Relaxed structures from a DFT study of one Cr atom on free-standing graphene with a single C vacancy, at 6% biaxial tension

They can include metastable forms and reference structures, such as a clean host or a free molecule. Learned potentials proposed many of the starting structures, and made any amorphous part.

A slab (C71Cr), relaxed in r2SCAN+rVV10:
72
Lattice="15.6122 0 0 -7.8061 13.5206 0 0 0 14" pbc="T T F"
C 7.805 -0.001 6.556
C 2.629 1.519 6.58
C 5.22 1.502 6.558
C 7.805 1.502 6.558
C 10.389 1.502 6.558
C 12.981 1.518 6.58
C -0.001 1.716 6.647
C -1.317 2.343 6.58
C 1.314 2.343 6.579
C 3.909 2.258 6.563
C 6.508 2.255 6.559
C 9.101 2.255 6.559
C 11.7 2.258 6.563
C -1.323 3.819 6.552
C 1.321 3.819 6.552
C 3.91 3.772 6.558
C 6.507 3.758 6.561
C 9.103 3.758 6.561
C 11.7 3.771 6.558
C -2.619 4.542 6.553
C 2.616 4.542 6.553
C 5.206 4.51 6.559
C 7.805 4.507 6.562
C 10.404 4.51 6.559
C -0.001 4.551 6.552
C -2.609 6.027 6.554
C -0.001 6.033 6.554
C 2.607 6.027 6.555
C 5.202 6.01 6.558
C 7.805 6.006 6.561
C 10.408 6.01 6.558
C -3.904 6.761 6.556
C -1.303 6.774 6.555
C 1.301 6.774 6.555
C 3.901 6.761 6.556
C 6.502 6.756 6.559
C 9.107 6.756 6.559
C -3.892 8.249 6.554
C 3.89 8.249 6.554
C 6.495 8.248 6.558
C 9.115 8.248 6.558
C -1.299 8.265 6.557
C 1.296 8.265 6.557
C -5.183 8.983 6.553
C -2.592 9.006 6.555
C -0.002 9.014 6.557
C 2.589 9.006 6.555
C 5.18 8.983 6.553
C 7.805 9.005 6.563
C -5.162 10.466 6.552
C -2.583 10.504 6.554
C -0.001 10.512 6.557
C 2.58 10.504 6.553
C 5.159 10.466 6.552
C 7.805 10.484 6.58
C -6.437 11.21 6.58
C -3.866 11.245 6.552
C 3.864 11.245 6.552
C 6.434 11.21 6.579
C -1.29 11.262 6.555
C 1.287 11.261 6.555
C -6.322 12.663 6.648
C 6.319 12.662 6.647
C -3.84 12.756 6.552
C -1.284 12.766 6.555
C 1.282 12.766 6.554
C 3.837 12.756 6.552
C -5.121 13.489 6.58
C -2.566 13.517 6.553
C 2.563 13.517 6.553
C 5.119 13.489 6.58
Cr -0.002 0.001 7.448
